Relaxed surfaces of Ti2Si3Al (Amm2)

Miller indices refer to the conventional cell with roughly a = 3.6 Å, b = 3.6 Å, c = 13.6 Å. A slab's termination, or an adsorbate's site, needn't be the most stable one. Unless it was free, the lattice is the bulk crystal's, which may come from another functional.

A (113) slab (4 Al, 12 Si and 8 Ti atoms), relaxed in r2SCAN with the first 12 atoms held:
24
Lattice="5.0926 0 0 1.2585 7.7323 0 0 0 21.6341" pbc="T T F"
Si 3.854 6.07 6.042
Al 3.688 0.99 6.19
Si 1.126 1.108 6.247
Si 2.577 3.993 6.206
Ti 5.079 3.605 6.312
Ti 1.271 6.321 6.415
Si 1.288 4.673 8.314
Ti 2.566 2.204 8.375
Si 5.102 7.489 8.449
Al 2.556 7.528 8.471
Si 5.112 2.61 8.606
Ti 3.834 5.096 8.554
Ti 5.158 0.968 10.615
Si 3.879 3.487 10.557
Si 2.629 6.229 10.698
Al 5.18 6.235 10.728
Si 2.599 1.381 10.782
Ti 1.347 3.818 10.792
Ti 3.866 7.472 12.706
Ti 3.928 2.476 12.848
Si 1.359 2.04 12.867
Si 5.027 4.937 12.96
Al 2.48 5.074 12.991
Si 1.312 7.707 13.11

A (113) slab (4 Al, 12 Si and 8 Ti atoms), relaxed in r2SCAN with the first 12 atoms held:
24
Lattice="5.0926 0 0 1.2585 7.7323 0 0 0 21.6341" pbc="T T F"
Si 1.276 7.695 6.036
Si 4.983 4.942 6.225
Al 2.441 5.074 6.171
Si 1.322 2.037 6.271
Ti 3.896 2.479 6.281
Ti 3.83 7.457 6.417
Si 2.576 1.352 8.314
Ti 1.298 3.838 8.366
Al 5.112 6.27 8.449
Ti 5.122 0.946 8.545
Si 2.566 6.231 8.471
Si 3.844 3.415 8.606
Si 5.077 2.52 10.559
Ti 3.778 5.074 10.614
Al 2.498 7.539 10.713
Si 5.045 7.518 10.716
Ti 2.517 2.232 10.764
Si 1.261 4.661 10.792
Ti 1.219 6.311 12.72
Ti 5.033 3.609 12.812
Si 1.08 1.122 12.932
Si 2.526 3.984 12.935
Al 3.636 1.01 12.973
Si 3.798 6.065 13.11

A (113) slab with H added as an adsorbate (4 Al, 1 H, 12 Si and 8 Ti atoms), relaxed in r2SCAN with the first 12 atoms held:
25
Lattice="5.0926 0 0 1.2585 7.7323 0 0 0 21.6341" pbc="T T F"
Si 3.854 6.07 6.042
Al 3.688 0.99 6.19
Si 1.126 1.108 6.247
Si 2.577 3.993 6.206
Ti 5.079 3.605 6.312
Ti 1.271 6.321 6.415
Si 1.288 4.673 8.314
Ti 2.566 2.204 8.375
Si 5.102 7.489 8.449
Al 2.556 7.528 8.471
Si 5.112 2.61 8.606
Ti 3.834 5.096 8.554
Ti 5.153 0.971 10.609
Si 3.873 3.485 10.584
Si 2.643 6.214 10.694
Al 5.196 6.238 10.67
Si 2.594 1.362 10.773
Ti 1.335 3.814 10.796
Ti 3.884 7.443 12.681
Si 1.339 1.956 12.825
Ti 3.905 2.516 12.938
Si 5.132 5.021 12.878
Al 2.568 5.007 13.044
Si 1.313 7.65 13.115
H 2.877 3.607 14.057

A (113) slab with H added as an adsorbate (4 Al, 1 H, 12 Si and 8 Ti atoms), relaxed in r2SCAN with the first 12 atoms held:
25
Lattice="5.0926 0 0 1.2585 7.7323 0 0 0 21.6341" pbc="T T F"
Si 1.276 7.695 6.036
Si 4.983 4.942 6.225
Al 2.441 5.074 6.171
Si 1.322 2.037 6.271
Ti 3.896 2.479 6.281
Ti 3.83 7.457 6.417
Si 2.576 1.352 8.314
Ti 1.298 3.838 8.366
Al 5.112 6.27 8.449
Ti 5.122 0.946 8.545
Si 2.566 6.231 8.471
Si 3.844 3.415 8.606
Si 5.084 2.532 10.581
Ti 3.795 5.081 10.588
Al 2.509 7.52 10.648
Si 5.05 7.522 10.723
Ti 2.53 2.207 10.807
Si 1.257 4.666 10.773
Ti 1.233 6.316 12.678
Si 2.521 4.068 12.826
Si 1.251 0.88 12.888
Ti 5.017 3.527 12.897
Al 3.79 1.095 13.06
Si 3.813 6.122 13.077
H 4.115 2.419 14.154

A (113) slab with H added as an adsorbate (4 Al, 1 H, 12 Si and 8 Ti atoms), relaxed in r2SCAN with the first 12 atoms held:
25
Lattice="5.0926 0 0 1.2585 7.7323 0 0 0 21.6341" pbc="T T F"
Si 1.276 7.695 6.036
Si 4.983 4.942 6.225
Al 2.441 5.074 6.171
Si 1.322 2.037 6.271
Ti 3.896 2.479 6.281
Ti 3.83 7.457 6.417
Si 2.576 1.352 8.314
Ti 1.298 3.838 8.366
Al 5.112 6.27 8.449
Ti 5.122 0.946 8.545
Si 2.566 6.231 8.471
Si 3.844 3.415 8.606
Si 5.087 2.537 10.544
Ti 3.79 5.085 10.603
Al 2.487 7.547 10.717
Si 5.045 7.532 10.69
Ti 2.528 2.221 10.772
Si 1.273 4.657 10.793
Ti 1.174 6.294 12.741
Ti 5.064 3.584 12.812
Si 2.553 3.96 12.899
Al 3.646 1.005 12.992
Si 1.094 1.115 13.002
Si 3.724 6.181 12.991
H 5.022 5.272 13.815

A (113) slab with H added as an adsorbate (4 Al, 1 H, 12 Si and 8 Ti atoms), relaxed in r2SCAN with the first 12 atoms held:
25
Lattice="5.0926 0 0 1.2585 7.7323 0 0 0 21.6341" pbc="T T F"
Si 1.276 7.695 6.036
Si 4.983 4.942 6.225
Al 2.441 5.074 6.171
Si 1.322 2.037 6.271
Ti 3.896 2.479 6.281
Ti 3.83 7.457 6.417
Si 2.576 1.352 8.314
Ti 1.298 3.838 8.366
Al 5.112 6.27 8.449
Ti 5.122 0.946 8.545
Si 2.566 6.231 8.471
Si 3.844 3.415 8.606
Si 5.075 2.566 10.515
Ti 3.77 5.073 10.605
Si 5.052 7.499 10.724
Ti 2.512 2.22 10.777
Si 1.252 4.662 10.784
Al 2.512 7.534 10.769
Ti 1.201 6.286 12.741
Ti 4.992 3.607 12.764
Si 2.477 3.929 12.919
Al 3.66 0.995 12.983
Si 1.087 1.272 12.965
Si 3.774 6.005 13.108
H 2.162 1.103 14.134

A (113) slab with N added as an adsorbate (4 Al, 1 N, 12 Si and 8 Ti atoms), relaxed in r2SCAN with the first 12 atoms held:
25
Lattice="5.0926 0 0 1.2585 7.7323 0 0 0 21.6341" pbc="T T F"
Si 3.854 6.07 6.042
Al 3.688 0.99 6.19
Si 1.126 1.108 6.247
Si 2.577 3.993 6.206
Ti 5.079 3.605 6.312
Ti 1.271 6.321 6.415
Si 1.288 4.673 8.314
Ti 2.566 2.204 8.375
Si 5.102 7.489 8.449
Al 2.556 7.528 8.471
Si 5.112 2.61 8.606
Ti 3.834 5.096 8.554
Si 3.852 3.461 10.53
Ti 5.15 0.952 10.609
Si 2.58 1.364 10.738
Si 2.592 6.207 10.75
Al 5.132 6.237 10.694
Ti 1.298 3.835 10.819
Ti 3.873 7.561 12.659
Si 1.347 2.045 12.781
Ti 3.928 2.619 12.914
Si 5.083 5.195 13.057
Si 0.048 0.079 13.19
Al 2.445 5.25 13.223
N 3.858 4.228 13.885

A (113) slab with N added as an adsorbate (4 Al, 1 N, 12 Si and 8 Ti atoms), relaxed in r2SCAN with the first 12 atoms held:
25
Lattice="5.0926 0 0 1.2585 7.7323 0 0 0 21.6341" pbc="T T F"
Si 3.854 6.07 6.042
Al 3.688 0.99 6.19
Si 1.126 1.108 6.247
Si 2.577 3.993 6.206
Ti 5.079 3.605 6.312
Ti 1.271 6.321 6.415
Si 1.288 4.673 8.314
Ti 2.566 2.204 8.375
Si 5.102 7.489 8.449
Al 2.556 7.528 8.471
Si 5.112 2.61 8.606
Ti 3.834 5.096 8.554
Si 3.88 3.488 10.55
Ti 5.155 0.972 10.626
Si 2.652 6.168 10.671
Al 5.202 6.269 10.713
Si 2.597 1.404 10.806
Ti 1.339 3.83 10.801
Si 4.976 4.854 12.818
Ti 3.751 7.408 12.757
Si 1.356 2.117 12.878
Ti 3.907 2.493 12.851
Si 4.985 0.043 13.198
Al 2.436 4.962 13.167
N 2.368 6.713 13.846

A (113) slab with N added as an adsorbate (4 Al, 1 N, 12 Si and 8 Ti atoms), relaxed in r2SCAN with the first 12 atoms held:
25
Lattice="5.0926 0 0 1.2585 7.7323 0 0 0 21.6341" pbc="T T F"
Si 1.276 7.695 6.036
Si 4.983 4.942 6.225
Al 2.441 5.074 6.171
Si 1.322 2.037 6.271
Ti 3.896 2.479 6.281
Ti 3.83 7.457 6.417
Si 2.576 1.352 8.314
Ti 1.298 3.838 8.366
Al 5.112 6.27 8.449
Ti 5.122 0.946 8.545
Si 2.566 6.231 8.471
Si 3.844 3.415 8.606
Si 5.109 2.563 10.526
Ti 3.781 5.087 10.596
Si 1.262 4.678 10.739
Al 2.493 7.548 10.712
Ti 2.567 2.225 10.771
Si 5.053 7.544 10.766
Ti 1.214 6.192 12.675
Si 2.526 3.969 12.792
Ti 5.035 3.427 12.892
Al 3.666 0.915 13.117
Si 1.216 0.691 13.21
Si 3.8 5.944 13.165
N 5.145 1.811 13.864
